Relaxed structures: F-43m GaN(110) on P42/nmc HfO2(100)

4 cells of GaN(110) on 3 of HfO2(100), with [1-10] along [011]; the film is strained by −0.8% and −2.9% in the plane and +1.3% along its normal. The learned potential PET-MAD placed the film on the substrate, for up to three pairs of terminations. DFT then relaxed up to 6 Å on each side of the interface, with the rest of the substrate held and the rest of the film rigid, and the same atoms of each slab alone.

The interface (48 Ga, 33 Hf, 48 N and 66 O atoms), relaxed in r2SCAN+rVV10:
195
Lattice="3.5642 5.1523 0 -7.1284 5.1523 0 0 0 51.2" pbc="T T F"
O -5.347 6.063 6.745
O -1.782 6.063 6.745
O 1.782 6.063 6.745
O -1.783 3.343 6.81
O 1.781 3.343 6.81
O -1.783 8.495 6.81
Hf -0.001 2.046 7.085
Hf -3.565 7.199 7.085
Hf -0.001 7.199 7.085
Hf -5.346 4.676 8.35
Hf -1.782 4.676 8.35
Hf 1.782 4.676 8.35
O 0.001 0.693 8.597
O -3.565 3.313 8.644
O -0.001 3.313 8.644
O -3.563 5.846 8.597
O 0.001 5.846 8.597
O -3.565 8.465 8.644
O -5.348 4.135 10.41
O -1.784 4.135 10.41
O 1.78 4.135 10.41
O -1.782 1.568 10.566
Hf 0.002 2.522 10.576
O -5.346 6.72 10.566
O -1.782 6.72 10.566
Hf -3.562 7.675 10.576
Hf 0.002 7.675 10.576
O 0 1.038 12.249
O -3.564 3.615 12.249
O 0 3.614 12.249
Hf -5.346 5.152 12.249
Hf -1.782 5.152 12.249
Hf 1.782 5.152 12.249
O -3.564 6.191 12.249
O 0 6.191 12.249
O -3.564 8.767 12.249
O -1.782 1.538 14.032
Hf -3.564 2.576 14.032
Hf 0 2.576 14.032
O -5.346 4.114 14.032
O -1.782 4.114 14.032
O 1.782 4.114 14.032
O -5.346 6.69 14.032
O -1.782 6.69 14.032
Hf -3.564 7.728 14.032
O 0 1.038 15.814
O -3.564 3.615 15.814
O 0 3.614 15.814
Hf -5.346 5.152 15.814
Hf -1.782 5.152 15.814
Hf 1.782 5.152 15.814
O -3.564 6.191 15.814
O 0 6.191 15.814
O -3.564 8.767 15.814
O -1.782 1.538 17.596
Hf -3.564 2.576 17.596
Hf 0 2.576 17.596
O -5.346 4.114 17.596
O -1.782 4.114 17.596
O 1.782 4.114 17.596
O -5.346 6.69 17.596
O -1.782 6.69 17.596
Hf -3.564 7.728 17.596
O 0 1.038 19.378
O -3.564 3.615 19.378
O 0 3.614 19.378
Hf -5.346 5.152 19.378
Hf -1.782 5.152 19.378
Hf 1.782 5.152 19.378
O -3.564 6.191 19.378
O 0 6.191 19.378
O -3.564 8.767 19.378
O -5.415 6.878 20.89
Hf -0.139 2.445 21.068
Hf -3.616 2.714 21.178
O -1.791 4.095 21.208
O -5.394 4.157 21.215
O 2.166 4.285 21.181
Hf -3.618 7.727 21.18
O -1.666 6.699 21.291
O -1.975 1.507 21.358
O -3.661 5.964 22.4
O 0.371 3.536 22.665
O -0.017 0.963 22.875
Hf 1.725 5.058 22.999
Hf -1.901 5.228 22.995
O -3.675 3.56 23.094
Hf -5.269 4.951 23.181
O -3.558 8.748 23.197
O -0.021 6.115 23.495
O -1.523 3.66 24.289
O -5.144 6.632 24.289
Hf 0.156 2.392 24.365
Hf -3.129 2.522 24.85
O -2.637 6.262 24.826
O 1.397 3.934 24.907
Hf -3.733 7.962 24.992
O -1.677 8.91 25.126
O -1.453 1.3 25.166
Ga -2.234 5.8 26.613
N 0.986 1.727 26.737
N -2.635 3.962 26.72
N -0.613 6.8 26.701
Ga -0.642 0.794 26.847
N -4.105 9.192 26.823
Ga -4.486 3.563 26.928
Ga 1.18 3.592 26.896
N -3.315 6.649 28.217
Ga -1.661 3.436 28.29
N 0.117 4.223 28.334
Ga -5.188 6.161 28.277
Ga 0.154 6.151 28.331
N -1.58 1.514 28.368
N -5.23 4.24 28.48
Ga -3.378 8.573 28.452
N 1.082 1.602 29.944
N -2.471 4.121 29.942
Ga -2.508 6.047 29.903
Ga -0.711 0.908 29.972
Ga -4.285 3.527 30.004
Ga 1.008 3.525 29.96
N 2.828 4.125 29.989
N -0.721 6.752 29.955
N -3.371 6.707 31.534
N -1.6 1.567 31.563
Ga -1.627 3.499 31.562
N -5.178 4.162 31.583
N 0.167 4.162 31.569
Ga -5.189 6.093 31.551
Ga 0.149 6.089 31.555
Ga -3.41 8.638 31.576
Ga -0.737 0.927 33.167
N 1.07 1.573 33.167
Ga -4.302 3.503 33.167
Ga 1.045 3.503 33.167
N -2.494 4.149 33.167
N 2.852 4.149 33.167
Ga -2.52 6.079 33.167
N -0.712 6.725 33.167
N -1.604 1.573 34.777
Ga -1.628 3.503 34.778
N -5.168 4.149 34.777
N 0.179 4.149 34.777
Ga -5.193 6.079 34.778
Ga 0.154 6.079 34.778
N -3.386 6.725 34.777
Ga -3.411 8.655 34.778
Ga -0.737 0.927 36.388
N 1.07 1.573 36.388
Ga -4.302 3.503 36.388
Ga 1.045 3.503 36.388
N -2.494 4.149 36.388
N 2.852 4.149 36.388
Ga -2.52 6.079 36.388
N -0.712 6.725 36.388
N -1.604 1.573 37.998
Ga -1.628 3.503 37.998
N -5.168 4.149 37.998
N 0.179 4.149 37.998
Ga -5.193 6.079 37.998
Ga 0.154 6.079 37.998
N -3.386 6.725 37.998
Ga -3.411 8.655 37.998
Ga -0.737 0.927 39.608
N 1.07 1.573 39.608
Ga -4.302 3.503 39.608
Ga 1.045 3.503 39.608
N -2.494 4.149 39.608
N 2.852 4.149 39.608
Ga -2.52 6.079 39.608
N -0.712 6.725 39.608
N -1.597 1.566 41.221
Ga -1.621 3.497 41.195
N -5.161 4.142 41.221
N 0.185 4.142 41.221
Ga -5.185 6.073 41.195
Ga 0.161 6.073 41.195
N -3.379 6.718 41.221
Ga -3.403 8.65 41.195
N 1.064 1.573 42.82
N -2.5 4.15 42.82
N 2.846 4.15 42.82
N -0.718 6.726 42.82
Ga -0.727 0.919 42.861
Ga -4.291 3.495 42.861
Ga 1.055 3.495 42.861
Ga -2.509 6.071 42.861
Ga -1.459 3.372 44.227
Ga -5.023 5.948 44.227
Ga 0.323 5.948 44.227
Ga -3.241 8.524 44.227
N -1.598 1.563 44.465
N -5.162 4.139 44.465
N 0.184 4.139 44.465
N -3.38 6.715 44.465

The strained slab of F-43m GaN(110) alone (48 Ga and 48 N atoms), relaxed in r2SCAN+rVV10:
96
Lattice="3.5642 5.1523 0 -7.1284 5.1523 0 0 0 32" pbc="T T F"
N 1.074 1.552 7.115
N -2.49 4.128 7.115
N 2.856 4.128 7.115
N -0.708 6.704 7.115
Ga -0.573 0.788 7.347
Ga -4.138 3.365 7.347
Ga 1.209 3.365 7.346
Ga -2.355 5.941 7.347
Ga -1.624 3.485 8.723
Ga -5.188 6.061 8.723
Ga 0.158 6.061 8.723
Ga -3.406 8.637 8.723
N -1.614 1.565 8.762
N -5.179 4.141 8.762
N 0.168 4.141 8.762
N -3.397 6.717 8.762
Ga -0.736 0.91 10.385
N 1.07 1.556 10.366
Ga -4.301 3.487 10.385
Ga 1.046 3.486 10.385
N -2.494 4.132 10.366
N 2.852 4.132 10.366
Ga -2.518 6.063 10.385
N -0.712 6.708 10.366
N -1.609 1.561 11.979
Ga -1.633 3.491 11.973
N -5.173 4.137 11.979
N 0.174 4.137 11.979
Ga -5.197 6.067 11.973
Ga 0.149 6.067 11.973
N -3.391 6.713 11.979
Ga -3.415 8.644 11.973
Ga -0.74 0.914 13.582
N 1.067 1.56 13.582
Ga -4.305 3.49 13.582
Ga 1.042 3.49 13.582
N -2.498 4.136 13.582
N 2.849 4.136 13.582
Ga -2.523 6.066 13.582
N -0.715 6.712 13.582
N -1.607 1.56 15.192
Ga -1.631 3.49 15.192
N -5.171 4.136 15.192
N 0.176 4.136 15.192
Ga -5.196 6.066 15.192
Ga 0.151 6.066 15.192
N -3.389 6.712 15.192
Ga -3.414 8.643 15.192
Ga -0.74 0.914 16.802
N 1.067 1.56 16.802
Ga -4.305 3.49 16.802
Ga 1.042 3.49 16.802
N -2.498 4.136 16.802
N 2.849 4.136 16.802
Ga -2.523 6.066 16.802
N -0.715 6.712 16.802
N -1.607 1.56 18.413
Ga -1.631 3.49 18.413
N -5.171 4.136 18.413
N 0.176 4.136 18.413
Ga -5.196 6.066 18.413
Ga 0.151 6.066 18.413
N -3.389 6.712 18.413
Ga -3.414 8.643 18.413
Ga -0.74 0.914 20.023
N 1.067 1.56 20.023
Ga -4.305 3.49 20.023
Ga 1.042 3.49 20.023
N -2.498 4.136 20.023
N 2.849 4.136 20.023
Ga -2.523 6.066 20.023
N -0.715 6.712 20.023
N -1.6 1.553 21.636
Ga -1.624 3.485 21.61
N -5.164 4.129 21.636
N 0.182 4.129 21.636
Ga -5.188 6.061 21.61
Ga 0.158 6.061 21.61
N -3.382 6.706 21.636
Ga -3.406 8.637 21.61
N 1.061 1.561 23.234
N -2.503 4.137 23.234
N 2.843 4.137 23.234
N -0.721 6.713 23.234
Ga -0.73 0.906 23.276
Ga -4.294 3.482 23.276
Ga 1.052 3.482 23.276
Ga -2.512 6.058 23.276
Ga -1.462 3.359 24.642
Ga -5.026 5.936 24.642
Ga 0.32 5.936 24.642
Ga -3.244 8.512 24.642
N -1.601 1.55 24.88
N -5.165 4.126 24.88
N 0.181 4.126 24.88
N -3.383 6.702 24.88
